Relaxed point defects in BaCu2Te2 (Pnma)

Each is one defect in a periodic cell, named by the atoms that it adds and removes. Nearby atoms may have rearranged, and its site needn't be the most stable one. Unless it was free, the lattice is the bulk crystal's, which may come from another functional.

Ba in place of one Cu atom (Ba13Cu23Te24, charge +1), relaxed in r2SCAN+rVV10:
60
Lattice="-10.0285 0 0 0 0 -11.4289 0 -13.2633 0" pbc="T T T"
Te -1.596 -7.731 -11.008
Te -1.607 -3.297 -11.011
Cu -4.38 -12.2 -10.899
Te -1.723 -12.155 -10.946
Cu -4.223 -7.788 -10.924
Cu -4.233 -3.342 -10.93
Cu -0.452 -9.971 -10.283
Cu -0.441 -1.066 -10.284
Cu -0.521 -5.497 -10.139
Te -4.667 -5.551 -9.493
Ba -7.526 -12.175 -9.351
Te -4.727 -9.964 -9.445
Te -4.736 -1.148 -9.44
Ba -7.502 -7.574 -9.219
Ba -7.5 -3.507 -9.217
Ba -2.547 -12.175 -7.651
Te -9.768 -9.936 -7.737
Ba -2.557 -7.756 -7.735
Ba -2.551 -3.33 -7.74
Te -9.763 -1.171 -7.743
Te -9.825 -5.55 -7.619
Cu -5.603 -9.906 -6.999
Cu -5.446 -5.492 -6.991
Cu -5.602 -1.089 -6.982
Cu -9.237 -12.201 -6.447
Cu -9.263 -7.764 -6.205
Cu -9.271 -3.352 -6.203
Te -6.635 -12.135 -6.135
Te -6.601 -7.672 -6.095
Te -6.61 -3.339 -6.09
Cu -0.854 -9.807 -5.364
Cu -0.821 -1.239 -5.364
Te -3.503 -9.935 -5.273
Te -3.411 -5.538 -5.263
Te -3.482 -1.16 -5.279
Cu -0.783 -5.495 -5.196
Cu -4.502 -12.194 -4.416
Cu -4.477 -7.712 -4.376
Cu -4.485 -3.367 -4.38
Te -0.447 -12.146 -4.184
Ba -7.455 -9.825 -3.758
Te -0.312 -7.721 -3.811
Te -0.305 -3.298 -3.796
Ba -7.456 -1.209 -3.764
Ba -7.516 -5.51 -3.625
Ba -2.554 -9.883 -2.062
Ba -2.56 -1.143 -2.065
Ba -2.472 -5.51 -2.016
Te -5.397 -12.13 -1.932
Te -5.279 -7.682 -1.911
Te -5.283 -3.311 -1.917
Ba -9.12 -12.159 -1.366
Cu -9.603 -7.603 -1.367
Cu -9.603 -3.458 -1.354
Cu -5.67 -9.898 -0.449
Te -8.441 -5.532 -0.395
Cu -5.803 -5.483 -0.44
Cu -5.695 -1.074 -0.449
Te -8.24 -9.462 -0.245
Te -8.242 -1.6 -0.237

Cu in place of one Te atom (Ba12Cu25Te23, charge +1), loosely relaxed in r2SCAN+rVV10:
60
Lattice="-10.0285 0 0 0 0 -11.4289 0 -13.2633 0" pbc="T T T"
Te -1.593 -12.137 -10.966
Cu -4.244 -12.198 -10.915
Cu -4.231 -7.785 -10.896
Te -1.585 -7.734 -10.934
Cu -4.23 -3.355 -10.897
Te -1.584 -3.272 -10.941
Cu -0.487 -9.934 -10.091
Cu -0.528 -5.493 -10.129
Cu -0.482 -1.069 -10.101
Te -4.803 -10.003 -9.456
Te -4.782 -5.551 -9.499
Ba -7.604 -12.18 -9.414
Ba -7.605 -7.759 -9.442
Ba -7.618 -3.333 -9.448
Te -4.808 -1.1 -9.449
Ba -2.533 -12.17 -7.737
Ba -2.602 -7.738 -7.709
Ba -2.59 -3.326 -7.71
Te -9.73 -9.992 -7.586
Te -9.798 -5.539 -7.637
Te -9.74 -1.095 -7.596
Cu -5.532 -5.49 -6.998
Cu -5.533 -10.009 -6.92
Cu -5.547 -0.953 -6.904
Cu -9.035 -12.183 -6.286
Cu -6.582 -12.106 -6.239
Cu -9.251 -7.727 -6.231
Te -6.606 -7.746 -6.183
Cu -9.25 -3.357 -6.232
Te -6.602 -3.263 -6.19
Te -3.482 -9.979 -5.236
Cu -0.791 -9.901 -5.185
Te -3.437 -5.555 -5.227
Cu -0.78 -5.521 -5.192
Te -3.469 -1.116 -5.246
Cu -0.786 -1.144 -5.185
Cu -4.69 -12.192 -4.734
Cu -4.515 -7.757 -4.385
Cu -4.503 -3.352 -4.416
Te -0.172 -12.154 -3.886
Te -0.263 -7.731 -3.793
Te -0.268 -3.311 -3.793
Ba -7.436 -9.96 -3.721
Ba -7.424 -5.515 -3.709
Ba -7.437 -1.066 -3.727
Te -5.192 -12.14 -2.029
Ba -2.409 -9.929 -1.994
Ba -2.442 -5.506 -1.977
Ba -2.411 -1.088 -1.988
Te -5.266 -7.732 -1.884
Te -5.253 -3.273 -1.902
Cu -9.555 -12.182 -1.344
Cu -9.51 -7.776 -1.299
Cu -9.5 -3.334 -1.309
Te -8.448 -9.991 -0.471
Cu -5.793 -9.997 -0.512
Te -8.464 -5.551 -0.479
Cu -5.802 -5.482 -0.523
Te -8.446 -1.101 -0.476
Cu -5.791 -0.985 -0.511

Cu in place of one Te atom (Ba12Cu25Te23, charge -1), loosely relaxed in r2SCAN+rVV10:
60
Lattice="-10.0285 0 0 0 0 -11.4289 0 -13.2633 0" pbc="T T T"
Cu -4.426 -12.18 -11.054
Te -1.67 -12.14 -10.991
Te -1.555 -7.738 -11.02
Te -1.578 -3.283 -11.012
Cu -4.22 -7.771 -10.905
Cu -4.235 -3.358 -10.908
Cu -0.53 -9.958 -10.171
Cu -0.527 -1.064 -10.18
Cu -0.525 -5.492 -10.13
Ba -7.546 -12.178 -9.479
Te -4.738 -9.938 -9.461
Te -4.766 -5.55 -9.502
Te -4.748 -1.151 -9.467
Ba -7.597 -7.781 -9.425
Ba -7.59 -3.313 -9.41
Ba -2.616 -12.171 -7.728
Te -9.788 -9.987 -7.674
Ba -2.557 -7.758 -7.734
Ba -2.568 -3.321 -7.718
Te -9.8 -1.111 -7.677
Te -9.78 -5.535 -7.638
Cu -5.533 -9.915 -6.99
Cu -5.533 -5.494 -7.002
Cu -5.539 -1.077 -6.992
Te -6.622 -12.135 -6.255
Cu -9.255 -12.194 -6.24
Cu -9.259 -7.789 -6.233
Te -6.619 -7.713 -6.164
Cu -9.249 -3.285 -6.225
Te -6.61 -3.298 -6.16
Te -3.422 -9.962 -5.273
Te -3.427 -5.546 -5.255
Te -3.442 -1.099 -5.268
Cu -0.767 -9.964 -5.214
Cu -0.778 -5.529 -5.192
Cu -0.782 -1.066 -5.207
Cu -4.472 -7.76 -4.393
Cu -4.454 -3.333 -4.392
Cu -4.634 -12.156 -4.165
Te -0.216 -12.148 -3.79
Te -0.232 -7.757 -3.79
Te -0.244 -3.285 -3.799
Ba -7.308 -10.012 -3.732
Ba -7.447 -5.525 -3.7
Ba -7.325 -1.008 -3.713
Ba -2.565 -10.002 -2.062
Ba -2.433 -5.518 -2.028
Ba -2.582 -1.019 -2.033
Cu -5.215 -12.146 -1.911
Te -5.276 -7.794 -1.89
Te -5.264 -3.246 -1.905
Cu -9.571 -12.193 -1.266
Cu -9.427 -7.774 -1.325
Cu -9.48 -3.327 -1.332
Cu -5.751 -10.172 -0.47
Te -8.389 -10.004 -0.488
Cu -5.779 -5.485 -0.52
Te -8.412 -1.109 -0.488
Cu -5.796 -0.836 -0.489
Te -8.42 -5.536 -0.444

Cu in place of one Te atom (Ba12Cu25Te23, charge -3), relaxed in r2SCAN+rVV10:
60
Lattice="-10.0285 0 0 0 0 -11.4289 0 -13.2633 0" pbc="T T T"
Cu -4.409 -12.1 -11.13
Te -1.669 -12.127 -10.994
Te -1.603 -7.715 -11.019
Te -1.635 -3.273 -11.028
Cu -4.24 -7.778 -10.911
Cu -4.282 -3.363 -10.919
Cu -0.523 -9.928 -10.207
Cu -0.535 -1.06 -10.2
Cu -0.595 -5.482 -10.135
Ba -7.473 -12.189 -9.542
Te -4.768 -5.568 -9.457
Te -4.781 -1.204 -9.456
Te -4.764 -9.937 -9.448
Ba -7.573 -7.79 -9.398
Ba -7.557 -3.3 -9.378
Ba -2.643 -12.174 -7.763
Ba -2.565 -7.758 -7.756
Ba -2.573 -3.315 -7.751
Te -9.797 -9.99 -7.692
Te -9.779 -5.547 -7.66
Te -9.798 -1.118 -7.686
Cu -5.524 -9.906 -6.969
Cu -5.583 -5.51 -6.957
Cu -5.521 -1.153 -6.974
Te -6.621 -12.161 -6.276
Cu -9.256 -12.193 -6.234
Cu -9.315 -7.793 -6.212
Cu -9.321 -3.302 -6.193
Te -6.654 -7.73 -6.115
Te -6.66 -3.32 -6.098
Te -3.392 -9.963 -5.29
Te -3.39 -5.554 -5.303
Te -3.394 -1.128 -5.294
Cu -0.701 -9.962 -5.21
Cu -0.707 -5.482 -5.187
Cu -0.715 -1.067 -5.198
Cu -4.458 -7.766 -4.417
Cu -4.419 -3.357 -4.414
Cu -4.678 -12.204 -4.224
Te -0.198 -12.147 -3.771
Te -0.259 -7.737 -3.766
Te -0.273 -3.274 -3.749
Ba -7.196 -10.071 -3.641
Ba -7.479 -5.537 -3.634
Ba -7.269 -1.018 -3.636
Ba -2.621 -10.008 -2.049
Ba -2.475 -5.506 -2.047
Ba -2.71 -0.959 -2.038
Cu -5.23 -12.106 -1.939
Te -5.264 -7.675 -1.92
Te -5.291 -3.304 -1.93
Cu -9.515 -12.202 -1.258
Cu -9.421 -7.779 -1.315
Cu -9.507 -3.355 -1.28
Cu -5.625 -10.099 -0.629
Cu -5.718 -0.791 -0.586
Te -8.388 -9.983 -0.465
Cu -5.744 -5.471 -0.49
Te -8.424 -5.552 -0.397
Te -8.407 -1.146 -0.448

Cu in place of one Te atom (Ba12Cu25Te23, charge -2, atomic moments summing to 0.5 μB), relaxed in r2SCAN+rVV10:
60
Lattice="-10.0285 0 0 0 0 -11.4289 0 -13.2633 0" pbc="T T T"
Cu -4.418 -12.153 -11.097
Te -1.667 -12.135 -10.993
Te -1.575 -7.725 -11.029
Te -1.602 -3.283 -11.024
Cu -4.227 -7.78 -10.906
Cu -4.246 -3.358 -10.916
Cu -0.525 -9.938 -10.19
Cu -0.53 -1.067 -10.19
Cu -0.535 -5.49 -10.134
Ba -7.522 -12.181 -9.505
Te -4.762 -5.555 -9.48
Te -4.757 -1.164 -9.469
Te -4.756 -9.935 -9.449
Ba -7.578 -7.781 -9.405
Ba -7.574 -3.32 -9.398
Ba -2.635 -12.174 -7.739
Te -9.786 -9.992 -7.686
Ba -2.561 -7.756 -7.746
Ba -2.568 -3.332 -7.738
Te -9.799 -1.109 -7.685
Te -9.774 -5.538 -7.645
Cu -5.54 -9.922 -6.972
Cu -5.542 -5.501 -6.979
Cu -5.535 -1.147 -6.988
Te -6.617 -12.169 -6.272
Cu -9.25 -12.196 -6.232
Cu -9.293 -7.79 -6.217
Cu -9.288 -3.283 -6.203
Te -6.643 -7.719 -6.135
Te -6.647 -3.32 -6.125
Te -3.412 -9.962 -5.287
Te -3.398 -5.546 -5.275
Te -3.42 -1.12 -5.288
Cu -0.744 -9.963 -5.223
Cu -0.731 -5.495 -5.177
Cu -0.761 -1.058 -5.206
Cu -4.468 -7.76 -4.4
Cu -4.45 -3.343 -4.399
Cu -4.661 -12.188 -4.206
Te -0.218 -12.139 -3.777
Te -0.252 -7.755 -3.772
Te -0.26 -3.264 -3.769
Ba -7.247 -10.034 -3.679
Ba -7.465 -5.531 -3.666
Ba -7.285 -1.011 -3.668
Ba -2.626 -9.999 -2.062
Ba -2.45 -5.506 -2.032
Ba -2.66 -0.996 -2.044
Cu -5.221 -12.114 -1.932
Te -5.275 -7.715 -1.902
Te -5.282 -3.289 -1.914
Cu -9.537 -12.189 -1.258
Cu -9.411 -7.777 -1.318
Cu -9.488 -3.344 -1.308
Cu -5.685 -10.139 -0.56
Te -8.377 -9.99 -0.471
Cu -5.75 -5.483 -0.51
Te -8.413 -1.127 -0.469
Cu -5.776 -0.785 -0.547
Te -8.412 -5.545 -0.413

Cu in place of one Ba atom (Ba11Cu25Te24, charge -1), relaxed in r2SCAN+rVV10:
60
Lattice="-10.0285 0 0 0 0 -11.4289 0 -13.2633 0" pbc="T T T"
Te -1.682 -12.123 -11.009
Cu -4.237 -7.676 -11.004
Te -1.607 -7.709 -11.01
Cu -4.233 -3.53 -11.003
Te -1.618 -3.301 -11.007
Cu -4.344 -12.195 -10.9
Cu -0.593 -1.053 -10.151
Cu -0.562 -9.927 -10.146
Cu -0.528 -5.491 -10.141
Te -4.765 -9.937 -9.526
Te -4.842 -5.579 -9.469
Te -4.75 -1.189 -9.543
Ba -7.655 -7.839 -9.427
Ba -7.648 -3.26 -9.437
Cu -5.732 -12.204 -8.6
Ba -2.585 -7.759 -7.75
Ba -2.598 -3.338 -7.756
Ba -2.501 -12.174 -7.727
Te -9.791 -9.987 -7.671
Te -9.801 -1.114 -7.684
Te -9.797 -5.536 -7.648
Cu -5.573 -1.053 -7.062
Cu -5.594 -9.987 -7.047
Cu -5.635 -5.499 -6.976
Cu -9.349 -12.204 -6.264
Te -6.745 -12.156 -6.205
Cu -9.342 -7.784 -6.239
Te -6.66 -7.752 -6.166
Cu -9.345 -3.278 -6.234
Te -6.66 -3.268 -6.169
Te -3.458 -9.975 -5.294
Cu -0.793 -9.903 -5.261
Te -3.442 -5.55 -5.292
Te -3.454 -1.134 -5.289
Cu -0.783 -5.487 -5.212
Cu -0.789 -1.092 -5.242
Cu -4.583 -12.197 -4.518
Cu -4.494 -7.772 -4.445
Cu -4.498 -3.351 -4.432
Te -0.301 -12.134 -3.808
Te -0.278 -7.715 -3.776
Te -0.277 -3.286 -3.769
Ba -7.518 -9.943 -3.664
Ba -7.495 -5.516 -3.72
Ba -7.515 -1.069 -3.651
Ba -2.453 -5.514 -2.056
Te -5.278 -12.106 -1.979
Ba -2.463 -9.923 -2.046
Te -5.299 -7.706 -1.961
Ba -2.479 -1.071 -2.031
Te -5.307 -3.261 -1.941
Cu -9.597 -12.195 -1.304
Cu -9.41 -7.86 -1.304
Cu -9.406 -3.255 -1.302
Cu -5.801 -9.906 -0.518
Cu -5.8 -5.487 -0.521
Cu -5.827 -0.981 -0.506
Te -8.439 -10.075 -0.384
Te -8.456 -5.551 -0.446
Te -8.453 -1.035 -0.376
